Relaxed structures from a DFT study of interstitial H near the interface of amorphous HfO2 on amorphous SiO2

They can include metastable forms and reference structures, such as a clean host or a free molecule. Learned potentials proposed many of the starting structures, and made any amorphous part.

A periodic cell (HHf40O150Si35, charge -1), relaxed in r2SCAN:
226
Lattice="11 0 0 0 11 0 0 0 24.3671" pbc="T T T"
Hf 3.218 10.936 0.034
O 7.003 3.67 0.073
Si 7.952 2.355 0.202
Hf 7.913 7.355 0.185
O 1.188 3.428 0.547
O 6.954 1.267 0.939
Hf 4.122 7.739 0.853
O 9.269 2.762 1.115
O 1.767 7.559 1.056
O 1.577 0.553 1.169
Hf 10.514 4.542 1.161
O 6.096 8.102 1.169
O 8.941 8.671 1.417
Hf 7.201 10.064 1.472
O 8.631 5.861 1.581
Hf 10.881 10.527 1.573
O 8.985 0.173 1.803
O 4.025 0.977 1.782
O 3.392 9.485 1.753
Hf 2.41 2.298 1.942
O 0.566 5.716 2.353
O 4.173 3.453 2.52
O 3.634 6.754 2.563
Hf 5.636 1.945 2.669
O 0.207 9.057 2.846
O 5.796 10.781 2.914
O 7.312 3.038 2.982
O 10.971 1.066 3.125
Hf 9.161 1.854 3.131
Hf 1.647 7.5 3.088
O 1.327 3.32 3.331
O 9.744 4.039 3.276
Hf 7.894 4.964 3.279
O 7.508 9.116 3.309
Hf 9.294 8.22 3.371
Hf 3.698 10.483 3.427
Hf 4.079 5.149 3.71
O 6.024 5.538 3.731
O 2.543 1.056 3.805
O 8.117 0.56 4.322
Hf 0.355 4.919 4.325
O 8.35 6.665 4.407
O 10.902 7.064 4.363
O 2.749 8.739 4.356
O 2.192 5.88 4.54
O 5.338 1.661 4.61
Hf 6.604 10.075 4.839
Hf 1.089 1.875 4.922
O 9.959 2.266 5.191
O 4.624 10.171 5.197
O 3.894 3.859 5.321
O 9.308 9.094 5.257
O 6.101 8.152 5.441
O 7.64 4.412 5.519
O 4.455 6.264 5.59
O 0.281 0.098 5.719
O 1.277 3.791 5.785
Hf 6.529 6.212 5.774
Hf 9.187 0.279 6.036
O 10.181 5.258 6.047
Hf 4.054 8.355 6.06
Hf 9.824 7.271 6.158
Hf 4.433 2.164 6.306
O 2.422 1.585 6.577
Hf 9.096 3.562 6.598
Hf 2.727 5.105 6.552
O 7.275 10.605 6.668
O 8.355 1.776 7.136
O 8.068 6.817 7.09
O 0.436 7.982 7.12
O 2.741 9.687 7.333
Hf 0.782 10.019 7.274
O 3.085 7.001 7.385
O 4.877 0.52 7.516
O 5.903 2.849 7.569
O 9.752 10.288 7.761
O 3.408 3.651 7.919
O 5.043 8.697 7.859
O 10.975 3.017 8
O 1.25 5.447 8.038
O 5.845 5.753 8.018
Hf 6.754 0.941 8.201
Hf 1.816 2.211 8.443
O 8.776 4.194 8.521
O 0.849 0.446 8.7
Hf 1.665 7.361 8.771
Hf 7.802 6.018 8.944
Hf 4.006 10.297 8.909
Hf 5.103 3.976 9.196
Hf 10.819 4.59 9.245
O 9.786 6.445 9.299
Hf 4.902 7.345 9.314
O 3.304 1.235 9.47
O 0.421 8.913 9.543
O 8.422 1.108 9.63
O 3.178 8.439 9.646
O 6.084 10.403 9.568
Hf 10.053 10.798 9.728
O 6.931 7.565 9.81
O 3.792 5.751 9.87
O 5.958 2.175 10.017
O 6.84 4.621 10.175
O 1.387 3.496 10.257
Hf 7.973 2.917 10.526
O 1.081 6.25 10.509
O 9.053 9.234 10.632
O 9.846 3.668 10.903
Hf 10.431 7.668 10.894
O 3.992 3.607 10.974
Hf 7.046 9.329 10.979
O 10.802 0.858 11.17
O 3.875 10.545 11.24
Hf 4.194 1.632 11.343
O 5.119 8.296 11.284
Hf 2.596 5.03 11.416
Hf 0.285 2.576 11.884
O 9.041 6.626 11.96
O 7.357 10.888 12.114
Si 4.188 9.283 12.195
O 2.384 1.86 12.321
O 7.829 2.449 12.393
O 0.377 8.011 12.564
O 5.424 1.532 12.867
O 1.044 4.335 12.94
Si 6.999 1.186 12.996
O 3.5 5.891 12.955
O 7.295 8.21 12.971
O 2.971 8.677 13.067
Si 8.447 7.089 13.363
O 5.247 9.748 13.373
Si 1.885 1.433 13.84
O 0.351 1.897 13.776
O 2.05 10.867 14.037
Si 0.099 7.675 14.11
Si 6.187 8.677 14.127
O 7.757 5.925 14.241
O 9.661 4.183 14.255
Si 4.331 6.052 14.325
O 9.499 7.873 14.325
Si 0.261 4.595 14.385
O 5.367 7.319 14.366
Si 2.376 9.36 14.428
O 7.473 0.922 14.518
O 5.096 4.637 14.576
O 0.448 6.182 14.572
O 2.828 2.21 14.876
O 1.031 8.664 14.973
Si 8.448 4.785 15.175
O 7.069 9.393 15.277
O 3.46 9.328 15.63
O 3.465 6.317 15.691
Si 7.643 10.885 15.722
O 7.245 3.846 15.76
O 0.739 3.937 15.777
Si 5.624 3.962 15.96
O 4.95 2.521 16.286
O 9.156 10.963 16.313
Si 3.402 2.057 16.38
O 9.215 5.425 16.445
O 0.274 1.513 16.831
O 6.692 0.335 16.937
O 3.114 0.563 16.891
Si 0.888 3.015 17.098
Si 4.215 6.287 17.139
Si 3.361 9.997 17.107
O 5.093 4.91 17.185
O 5.321 7.456 17.33
O 2.491 2.981 17.35
Si 10.007 0.716 17.487
O 4.716 9.908 17.923
Si 8.943 5.768 17.997
O 2.309 9.136 17.988
O 7.587 6.577 18.094
Si 6.186 10.445 18.167
O 9.154 1.87 18.284
O 3.133 6.572 18.306
O 0.138 3.578 18.425
O 7.089 9.114 18.387
Si 6.464 7.621 18.47
O 10.153 6.658 18.56
O 10.432 10.636 18.608
O 8.711 4.412 18.837
Si 2.585 7.927 19.048
Si 9.705 3.174 19.095
O 6.162 0.338 19.474
O 1.251 7.533 19.803
O 5.924 7.295 19.962
Si 10.682 7.279 19.953
O 3.62 8.47 20.187
Si 10.084 10.306 20.178
O 9.988 8.691 20.306
O 8.592 10.853 20.515
Si 7.161 0.55 20.701
O 9.74 2.937 20.711
O 7.29 2.141 20.834
Si 4.745 7.645 21.02
O 10.414 6.191 21.126
Si 1.447 1.095 21.197
O 0.153 10.964 21.181
O 4.022 6.312 21.558
Si 8.437 2.879 21.686
H 2.714 10.229 21.934
O 6.405 10.986 21.995
O 7.843 4.333 22.055
O 5.384 8.544 22.217
O 2.555 0.08 22.367
O 1.025 2.13 22.514
O 5.179 4.246 22.641
O 2.562 4.335 22.736
Si 10.505 6.492 22.719
Si 3.903 5.253 22.789
O 0.915 7.287 22.919
Si 6.098 9.784 22.99
O 8.58 2.033 23.091
Si 6.667 4.615 23.146
O 9.279 7.403 23.173
Si 1.954 3.016 23.464
O 6.72 6.138 23.572
O 10.476 5.183 23.688
O 2.937 8.879 23.695
O 7.447 9.373 23.801
Si 1.422 8.325 24.038
O 3.122 2.107 24.168
O 3.957 6.092 24.154
O 5.168 10.354 24.193
O 0.408 9.542 24.286

A periodic cell (HHf40O150Si35, charge +1), relaxed in r2SCAN:
226
Lattice="11 0 0 0 11 0 0 0 24.3671" pbc="T T T"
O 7.037 3.71 0.077
Si 7.969 2.376 0.184
Hf 8.096 7.339 0.162
Hf 3.436 10.856 0.238
O 1.31 3.173 0.533
O 0.717 8.762 0.473
O 6.982 1.273 0.919
Hf 4.361 7.668 0.88
O 1.634 0.27 1.034
O 9.303 2.785 1.067
Hf 10.604 4.576 1.152
O 6.283 7.986 1.242
O 9.049 8.722 1.414
Hf 10.798 10.422 1.362
O 8.779 5.804 1.49
Hf 7.248 10.067 1.487
O 8.976 0.151 1.949
O 3.936 0.958 1.861
O 3.443 9.299 1.879
Hf 2.087 2.016 2.125
O 0.695 5.818 2.264
O 3.498 6.732 2.448
O 4.218 3.431 2.555
O 0.143 1.272 2.745
Hf 5.654 1.991 2.713
O 0.249 9.132 2.945
O 5.806 10.798 2.914
O 7.394 3.014 2.985
Hf 9.236 1.873 3.103
O 9.838 4.093 3.227
Hf 7.943 4.977 3.243
Hf 1.675 7.615 3.221
O 7.559 9.155 3.318
O 1.432 3.362 3.442
Hf 9.368 8.305 3.424
Hf 3.731 10.439 3.528
Hf 4.078 5.127 3.678
O 6.039 5.544 3.656
O 2.478 0.934 3.932
Hf 0.412 4.972 4.334
O 8.404 6.683 4.335
O 8.196 0.597 4.36
O 10.962 7.103 4.386
O 2.784 8.745 4.465
O 5.36 1.684 4.639
O 2.229 5.959 4.555
Hf 6.674 10.121 4.856
Hf 1.163 1.962 5.105
O 10.053 2.296 5.146
O 4.689 10.186 5.24
O 3.92 3.898 5.317
O 9.337 9.108 5.314
O 7.695 4.436 5.442
O 6.176 8.186 5.456
O 4.511 6.303 5.584
Hf 6.579 6.238 5.728
O 0.326 0.149 5.751
O 1.32 3.891 5.834
O 10.216 5.293 6.019
Hf 9.235 0.311 6.081
Hf 9.872 7.295 6.216
Hf 4.149 8.376 6.153
Hf 4.499 2.236 6.368
O 2.476 1.662 6.65
Hf 9.127 3.602 6.588
Hf 2.798 5.162 6.592
O 7.317 10.647 6.694
O 8.415 1.82 7.141
O 8.093 6.818 7.066
O 0.5 8.018 7.134
Hf 0.836 10.055 7.318
O 2.796 9.736 7.354
O 4.92 0.58 7.538
O 3.179 7.03 7.456
O 5.973 2.909 7.597
O 9.799 10.318 7.794
O 3.469 3.704 7.939
O 5.109 8.759 7.901
O 0.02 3.055 7.981
O 1.294 5.494 8.036
O 5.871 5.791 8.055
Hf 6.801 0.986 8.233
Hf 1.85 2.264 8.54
O 8.817 4.263 8.473
O 0.895 0.492 8.734
Hf 1.705 7.397 8.814
Hf 7.822 6.062 8.959
Hf 4.054 10.35 8.95
Hf 5.142 4.027 9.249
Hf 10.841 4.638 9.228
O 9.829 6.51 9.236
Hf 4.927 7.38 9.345
O 3.357 1.288 9.494
O 0.455 8.949 9.563
O 6.123 10.465 9.592
O 8.453 1.154 9.653
O 3.209 8.496 9.664
O 6.96 7.625 9.807
Hf 10.088 10.844 9.762
O 3.815 5.8 9.926
O 5.985 2.226 10.051
O 6.894 4.661 10.197
O 1.397 3.538 10.274
O 1.09 6.267 10.503
Hf 7.983 2.94 10.591
O 9.084 9.294 10.67
O 9.851 3.729 10.891
Hf 10.424 7.69 10.884
O 4.004 3.654 11.008
Hf 7.071 9.372 11.005
O 10.826 0.922 11.188
O 3.9 10.593 11.249
O 5.137 8.343 11.29
Hf 4.192 1.68 11.392
Hf 2.607 5.078 11.463
Hf 0.274 2.646 11.915
O 8.959 6.66 11.854
Si 4.18 9.314 12.197
O 7.344 10.916 12.169
O 2.37 1.909 12.338
O 7.851 2.465 12.451
O 0.366 7.871 12.571
O 5.422 1.588 12.901
Si 6.987 1.216 13.049
O 1.041 4.375 12.991
O 3.486 5.923 13.015
O 7.263 8.23 12.977
O 2.918 8.708 13.003
Si 8.386 7.055 13.292
O 5.207 9.757 13.407
Si 1.858 1.454 13.846
O 0.333 1.946 13.798
O 1.994 10.883 14.001
O 7.691 5.851 14.107
Si 0.058 7.613 14.125
Si 6.162 8.688 14.146
O 9.661 4.199 14.296
O 9.45 7.777 14.285
Si 4.325 6.061 14.384
O 5.361 7.326 14.407
Si 2.292 9.365 14.363
Si 0.261 4.59 14.452
O 7.39 0.956 14.588
O 5.069 4.633 14.617
O 0.46 6.169 14.694
O 2.812 2.195 14.898
O 0.942 8.694 14.923
Si 8.394 4.804 15.136
O 7.032 9.407 15.303
O 3.366 9.293 15.569
Si 7.627 10.884 15.746
O 7.233 3.839 15.758
O 0.704 3.898 15.847
O 3.487 6.319 15.77
Si 5.615 3.928 15.978
O 9.183 10.945 16.209
O 4.971 2.466 16.272
Si 3.422 2.023 16.381
O 9.063 5.578 16.389
O 3.152 0.53 16.906
O 0.319 1.425 16.857
Si 3.356 9.953 17.037
O 6.798 0.308 17.064
Si 0.911 2.941 17.129
O 5.062 4.821 17.239
Si 4.255 6.239 17.204
Si 9.994 0.659 17.42
O 2.514 2.925 17.379
O 5.449 7.319 17.377
O 4.766 9.763 17.727
Si 8.969 5.754 17.98
O 2.333 9.163 18.015
O 9.154 1.797 18.242
Si 6.143 10.384 18.191
O 3.189 6.605 18.377
O 7.713 6.605 18.413
O 0.188 3.439 18.5
O 10.277 6.545 18.498
O 7.048 9.084 18.531
O 10.3 10.518 18.539
Si 6.484 7.566 18.592
O 8.749 4.337 18.711
Si 9.696 3.096 19.057
Si 2.6 7.958 19.073
O 5.88 0.26 19.509
O 1.226 7.644 19.804
Si 10.686 7.23 19.892
O 5.837 7.218 20.037
Si 9.785 10.19 20.036
O 3.58 8.489 20.288
O 9.87 8.594 20.258
O 8.307 10.713 20.391
Si 6.934 0.501 20.689
O 9.629 2.872 20.675
O 7.154 2.081 20.813
O 10.748 0.035 21.056
O 10.489 6.145 21.088
Si 4.684 7.592 21.093
Si 8.312 2.857 21.624
O 3.907 6.282 21.635
H 1.969 9.998 21.727
O 7.771 4.329 21.991
O 6.28 10.942 22.053
O 5.386 8.458 22.296
Si 0.234 0.415 22.529
O 0.951 1.867 22.55
O 1.521 10.12 22.585
O 5.179 4.271 22.7
Si 10.695 6.464 22.663
O 1.13 7.309 22.686
O 2.588 4.118 22.755
Si 3.845 5.183 22.844
O 8.52 2.049 23.038
Si 6.175 9.678 23.021
Si 6.678 4.654 23.156
O 9.511 7.39 23.191
Si 2.027 2.752 23.438
Si 1.568 8.573 23.544
O 6.798 6.184 23.57
O 3.204 1.669 23.748
O 10.761 5.188 23.662
O 10.404 0.01 23.798
O 3.149 8.764 23.811
O 7.561 9.3 23.758
O 3.872 6.038 24.211
O 5.344 10.165 24.357

A periodic cell (HHf40O150Si35, charge +1), relaxed in r2SCAN:
226
Lattice="11 0 0 0 11 0 0 0 24.3671" pbc="T T T"
O 7.037 3.718 0.058
Si 7.981 2.388 0.188
Hf 8.053 7.35 0.178
Hf 3.341 10.793 0.221
O 1.233 3.253 0.556
O 0.842 8.738 0.627
O 7.003 1.279 0.919
Hf 4.335 7.613 0.918
O 9.301 2.807 1.076
O 1.651 0.297 1.225
Hf 10.604 4.6 1.168
O 6.253 8.008 1.21
O 9.04 8.718 1.415
Hf 10.828 10.441 1.425
O 8.72 5.825 1.493
Hf 7.265 10.099 1.493
O 3.984 0.915 1.862
O 3.477 9.304 1.857
O 8.991 0.159 1.975
Hf 2.225 2.111 2.089
O 0.656 5.861 2.289
O 4.141 3.39 2.524
O 3.44 6.716 2.471
Hf 5.646 1.972 2.702
O 0.142 1.348 2.873
O 5.835 10.81 2.928
O 7.371 3.022 2.973
O 0.193 9.155 3.023
Hf 9.229 1.889 3.118
O 9.814 4.12 3.232
Hf 7.902 4.977 3.233
Hf 1.613 7.634 3.217
O 7.528 9.136 3.303
O 1.474 3.439 3.414
Hf 9.328 8.289 3.427
Hf 3.729 10.462 3.502
O 5.981 5.511 3.634
Hf 4.013 5.103 3.682
O 2.528 1.002 3.915
Hf 0.384 4.984 4.346
O 8.351 6.671 4.343
O 8.175 0.594 4.365
O 10.916 7.104 4.406
O 2.759 8.764 4.442
O 5.345 1.702 4.629
O 2.189 5.981 4.586
Hf 6.67 10.099 4.858
Hf 1.122 1.966 5.018
O 10.006 2.319 5.164
O 4.683 10.184 5.221
O 3.876 3.886 5.314
O 9.267 9.097 5.321
O 7.653 4.425 5.445
O 6.147 8.17 5.448
O 4.479 6.289 5.573
O 0.29 0.153 5.699
Hf 6.545 6.221 5.724
O 1.279 3.874 5.827
O 10.182 5.299 6.041
Hf 9.205 0.326 6.08
Hf 4.12 8.371 6.127
Hf 9.834 7.302 6.231
Hf 4.456 2.212 6.348
O 2.431 1.642 6.618
Hf 9.092 3.609 6.586
Hf 2.761 5.156 6.589
O 7.298 10.644 6.701
O 8.055 6.803 7.07
O 0.475 8.033 7.126
O 8.384 1.824 7.151
O 2.78 9.718 7.338
Hf 0.827 10.074 7.255
O 4.89 0.566 7.527
O 3.165 7.022 7.453
O 5.931 2.894 7.588
O 9.8 10.306 7.771
O 3.434 3.689 7.933
O 5.086 8.749 7.884
O 0.003 3.048 8.002
O 1.267 5.5 8.029
O 5.846 5.772 8.05
Hf 6.771 0.98 8.225
Hf 1.832 2.249 8.506
O 8.796 4.242 8.494
O 0.888 0.47 8.704
Hf 1.68 7.407 8.793
Hf 4.026 10.341 8.937
Hf 7.801 6.044 8.957
Hf 5.122 4.01 9.234
Hf 10.827 4.631 9.231
O 9.806 6.504 9.233
Hf 4.905 7.37 9.323
O 3.336 1.277 9.495
O 8.438 1.126 9.646
O 0.437 8.942 9.577
O 6.094 10.452 9.582
O 3.191 8.488 9.659
Hf 10.088 10.813 9.74
O 6.936 7.608 9.798
O 3.803 5.784 9.916
O 5.973 2.207 10.044
O 6.872 4.64 10.193
O 1.394 3.535 10.274
O 1.077 6.265 10.493
Hf 7.984 2.924 10.566
O 9.069 9.27 10.654
O 9.849 3.711 10.896
Hf 10.421 7.677 10.882
O 3.995 3.637 11.005
Hf 7.058 9.36 10.976
O 10.83 0.904 11.161
O 5.126 8.328 11.285
O 3.888 10.582 11.255
Hf 4.204 1.665 11.381
Hf 2.596 5.061 11.432
Hf 0.277 2.621 11.897
O 8.973 6.63 11.863
Si 4.18 9.302 12.193
O 7.334 10.891 12.155
O 2.377 1.881 12.337
O 7.859 2.442 12.431
O 0.367 7.877 12.574
O 5.432 1.571 12.906
Si 6.999 1.196 13.034
O 1.032 4.354 12.986
O 3.472 5.902 13.001
O 7.273 8.213 12.958
O 2.928 8.691 13.018
Si 8.396 7.044 13.289
O 5.208 9.742 13.407
Si 1.859 1.433 13.839
O 0.332 1.917 13.787
O 2.009 10.866 14.041
O 7.69 5.847 14.11
Si 0.067 7.603 14.124
Si 6.172 8.667 14.12
O 9.662 4.196 14.319
Si 4.329 6.042 14.348
O 9.457 7.764 14.29
Si 0.266 4.577 14.443
O 5.364 7.305 14.377
Si 2.311 9.345 14.377
O 7.448 0.919 14.566
O 5.073 4.616 14.599
O 0.465 6.156 14.694
O 2.805 2.177 14.899
O 0.967 8.663 14.942
Si 8.39 4.801 15.136
O 7.045 9.368 15.288
O 3.397 9.269 15.588
O 7.242 3.806 15.732
Si 7.627 10.849 15.734
O 0.715 3.885 15.838
O 3.511 6.308 15.756
Si 5.63 3.905 15.948
O 4.972 2.459 16.262
O 9.154 10.885 16.299
Si 3.426 2.015 16.373
O 9.002 5.593 16.411
O 0.307 1.407 16.844
O 3.204 0.517 16.917
O 6.705 0.278 16.993
Si 3.385 9.945 17.043
Si 0.907 2.921 17.114
Si 4.334 6.233 17.149
O 5.108 4.809 17.221
O 5.536 7.307 17.297
O 2.51 2.899 17.378
Si 10.011 0.629 17.46
O 4.732 9.716 17.858
Si 8.951 5.717 18.007
O 2.308 9.155 17.993
Si 6.152 10.374 18.183
O 9.157 1.764 18.27
O 3.296 6.622 18.363
O 0.185 3.428 18.481
O 10.28 6.479 18.516
O 7.726 6.577 18.532
O 7.09 9.084 18.487
Si 6.517 7.576 18.551
O 10.409 10.547 18.608
O 8.733 4.29 18.708
Si 2.534 7.895 18.955
Si 9.709 3.071 19.067
O 5.979 0.259 19.5
O 1.242 7.547 19.766
Si 10.674 7.183 19.906
O 5.733 7.275 19.949
Si 9.902 10.18 20.108
O 9.897 8.565 20.221
O 3.523 8.489 20.321
O 8.422 10.733 20.426
Si 7.037 0.515 20.679
O 9.692 2.876 20.687
O 7.232 2.099 20.781
H 2.997 9.081 20.886
O 10.5 6.145 21.131
Si 4.758 7.554 21.165
O 10.909 10.864 21.181
Si 8.37 2.865 21.634
O 3.921 6.299 21.683
O 7.814 4.338 21.985
O 6.339 10.982 22.025
O 5.417 8.534 22.246
Si 0.418 0.317 22.647
O 0.98 1.855 22.595
O 5.208 4.256 22.632
Si 10.668 6.575 22.694
O 1.033 7.521 22.652
O 2.59 4.115 22.756
Si 3.869 5.137 22.873
O 1.733 10.261 22.926
O 8.538 2.058 23.045
Si 6.178 9.762 23.034
Si 6.698 4.655 23.131
O 9.424 7.449 23.159
Si 1.983 2.788 23.493
O 6.779 6.196 23.517
Si 1.594 8.682 23.599
O 10.787 5.327 23.72
O 3.206 8.621 23.827
O 7.538 9.347 23.785
O 10.45 0.002 23.867
O 3.146 1.782 24.009
O 3.926 5.94 24.259
O 5.295 10.274 24.299

A periodic cell (HHf40O150Si35, charge -1), relaxed in r2SCAN:
226
Lattice="11 0 0 0 11 0 0 0 24.3671" pbc="T T T"
O 7.039 3.713 0.046
Hf 8.029 7.352 0.149
Si 7.982 2.389 0.181
Hf 3.141 10.749 0.167
O 0.784 8.753 0.281
O 1.169 3.429 0.636
O 7.012 1.261 0.914
Hf 4.313 7.651 0.887
O 9.28 2.8 1.105
Hf 10.784 10.267 1.096
Hf 10.521 4.603 1.191
O 6.239 8.029 1.234
O 1.527 0.28 1.337
O 9.042 8.744 1.356
Hf 7.284 10.098 1.481
O 8.639 5.881 1.552
O 9.094 0.171 1.918
O 3.956 0.864 1.872
O 3.258 9.215 1.903
Hf 2.246 2.151 2.05
O 0.588 5.947 2.267
O 4.232 3.366 2.48
O 3.445 6.683 2.457
Hf 5.661 1.933 2.67
O 0.225 9.095 2.847
O 5.825 10.767 2.9
O 0.241 1.715 3.01
O 7.385 3.007 2.979
Hf 9.266 1.895 3.084
O 9.817 4.157 3.244
Hf 1.687 7.68 3.182
Hf 7.856 4.982 3.254
O 7.584 9.155 3.286
O 1.768 3.664 3.407
Hf 9.381 8.285 3.374
Hf 3.681 10.474 3.466
Hf 3.918 5.024 3.639
O 5.936 5.476 3.666
O 2.567 1.055 3.943
O 8.188 0.593 4.324
Hf 0.401 5.066 4.305
O 8.349 6.689 4.346
O 10.937 7.156 4.418
O 2.7 8.803 4.514
O 5.383 1.685 4.62
O 2.198 6.04 4.613
Hf 6.666 10.107 4.819
Hf 1.118 2.044 4.961
O 9.974 2.331 5.199
O 4.672 10.184 5.181
O 9.312 9.122 5.272
O 3.9 3.908 5.353
O 6.146 8.189 5.429
O 7.638 4.441 5.46
O 0.289 0.205 5.637
O 4.461 6.324 5.601
Hf 6.509 6.235 5.697
O 1.256 3.916 5.812
Hf 9.197 0.374 6.049
O 10.176 5.329 6.017
Hf 4.11 8.387 6.118
Hf 9.812 7.331 6.198
Hf 4.452 2.19 6.308
O 2.432 1.658 6.61
Hf 9.096 3.637 6.565
Hf 2.753 5.184 6.588
O 7.296 10.662 6.668
O 8.36 1.851 7.15
O 8.04 6.813 7.065
O 0.444 8.065 7.14
Hf 0.833 10.105 7.163
O 2.773 9.723 7.347
O 4.884 0.555 7.523
O 3.149 7.042 7.476
O 5.901 2.883 7.582
O 9.815 10.325 7.729
O 5.081 8.751 7.886
O 0.011 3.059 8.009
O 3.404 3.71 7.954
O 1.24 5.534 8.037
O 5.821 5.769 8.061
Hf 6.767 0.978 8.21
Hf 1.833 2.25 8.482
O 8.805 4.25 8.488
O 0.896 0.454 8.654
Hf 1.653 7.439 8.793
Hf 7.785 6.035 8.936
Hf 4.016 10.34 8.935
Hf 5.108 4.005 9.22
Hf 10.823 4.638 9.238
O 9.772 6.494 9.297
Hf 4.892 7.37 9.321
O 3.326 1.271 9.496
O 8.433 1.107 9.634
O 0.411 8.95 9.619
O 6.094 10.443 9.586
O 3.181 8.496 9.671
Hf 10.108 10.78 9.704
O 6.928 7.588 9.816
O 3.802 5.784 9.924
O 5.967 2.195 10.038
O 6.873 4.619 10.179
O 1.392 3.546 10.275
O 1.073 6.288 10.512
Hf 7.982 2.903 10.554
O 9.05 9.261 10.647
O 9.842 3.696 10.896
Hf 10.407 7.676 10.921
O 3.995 3.632 11.001
Hf 7.048 9.354 10.984
O 10.846 0.905 11.105
O 5.124 8.323 11.296
O 3.888 10.578 11.264
Hf 4.204 1.663 11.371
Hf 2.595 5.062 11.425
Hf 0.281 2.609 11.88
O 9.01 6.637 11.981
Si 4.182 9.3 12.204
O 7.337 10.88 12.173
O 2.38 1.879 12.33
O 7.852 2.427 12.423
O 0.359 7.978 12.596
O 5.426 1.566 12.901
Si 6.991 1.188 13.042
O 1.029 4.352 12.962
O 3.495 5.898 12.98
O 7.274 8.218 13.004
O 2.946 8.683 13.043
Si 8.421 7.092 13.388
O 5.214 9.749 13.411
Si 1.863 1.429 13.833
O 0.331 1.898 13.764
O 2.013 10.86 14.023
Si 0.077 7.66 14.142
Si 6.161 8.679 14.154
O 9.649 4.178 14.276
O 7.74 5.92 14.266
Si 4.325 6.041 14.347
Si 0.248 4.59 14.407
O 5.353 7.315 14.406
O 9.477 7.865 14.355
Si 2.348 9.354 14.408
O 7.414 0.928 14.584
O 5.092 4.624 14.591
O 0.427 6.174 14.628
O 2.805 2.183 14.888
O 1.014 8.66 14.985
Si 8.438 4.783 15.196
O 7.029 9.394 15.32
O 3.441 9.315 15.601
O 3.445 6.284 15.707
O 7.238 3.839 15.785
O 0.73 3.906 15.79
Si 7.636 10.87 15.763
Si 5.614 3.933 15.968
O 4.949 2.478 16.277
O 9.182 10.939 16.271
Si 3.398 2.019 16.38
O 9.219 5.419 16.462
O 0.29 1.469 16.85
O 3.096 0.531 16.907
O 6.791 0.291 17.069
Si 0.891 2.981 17.1
Si 3.36 9.959 17.085
O 5.058 4.856 17.201
Si 4.17 6.225 17.164
O 2.494 2.944 17.363
O 5.255 7.404 17.404
Si 9.995 0.689 17.469
O 4.735 9.883 17.857
Si 8.922 5.753 18.011
O 2.329 9.089 17.98
O 7.536 6.514 18.077
Si 6.184 10.378 18.238
O 9.147 1.853 18.25
O 3.059 6.487 18.308
O 0.153 3.527 18.443
Si 6.413 7.525 18.533
O 7.036 9.023 18.507
O 10.091 6.673 18.612
O 10.361 10.601 18.611
O 8.718 4.387 18.838
Si 2.58 7.873 19.041
Si 9.701 3.142 19.081
O 6.071 0.236 19.571
O 1.232 7.527 19.797
O 5.897 7.111 20.014
Si 10.67 7.269 19.995
O 3.652 8.378 20.153
Si 10.006 10.296 20.176
O 9.992 8.69 20.373
O 8.516 10.805 20.556
O 9.726 2.888 20.689
Si 7.092 0.528 20.767
O 7.261 2.12 20.806
O 0.099 0.075 21.079
Si 4.739 7.582 21.056
O 10.461 6.165 21.16
Si 8.411 2.878 21.647
O 3.957 6.331 21.712
O 7.838 4.345 21.971
O 6.364 0.041 22.115
H 1.204 8.826 22.067
O 5.449 8.548 22.155
Si 0.641 0.544 22.545
O 0.924 2.169 22.597
O 5.231 4.257 22.61
O 2.631 4.208 22.823
Si 10.598 6.26 22.779
Si 3.928 5.194 22.885
O 2.092 10.88 22.871
Si 6.088 9.756 23.026
O 8.557 2.062 23.056
Si 6.716 4.65 23.107
O 1.146 6.653 23.163
O 9.55 7.368 23.283
Si 1.561 8.223 23.344
O 6.816 6.192 23.483
Si 1.936 2.961 23.582
O 10.284 4.92 23.63
O 10.576 0.105 23.671
O 3.127 8.507 23.766
O 7.468 9.352 23.796
O 3.004 1.966 24.307
O 4.075 5.932 24.305
O 5.139 10.188 24.279
